Relaxed crystal structures

NbSi (Fm-3m), relaxed in r2SCAN:
{"group": "Fm-3m", "cell": {"a": 5.138}, "sites": [["Nb", "4a", 0, 0, 0], ["Si", "4b", 0.5, 0.5, 0.5]]}

NbB (Fm-3m), relaxed in r2SCAN:
{"group": "Fm-3m", "cell": {"a": 4.609}, "sites": [["Nb", "4a", 0, 0, 0], ["B", "4b", 0.5, 0.5, 0.5]]}
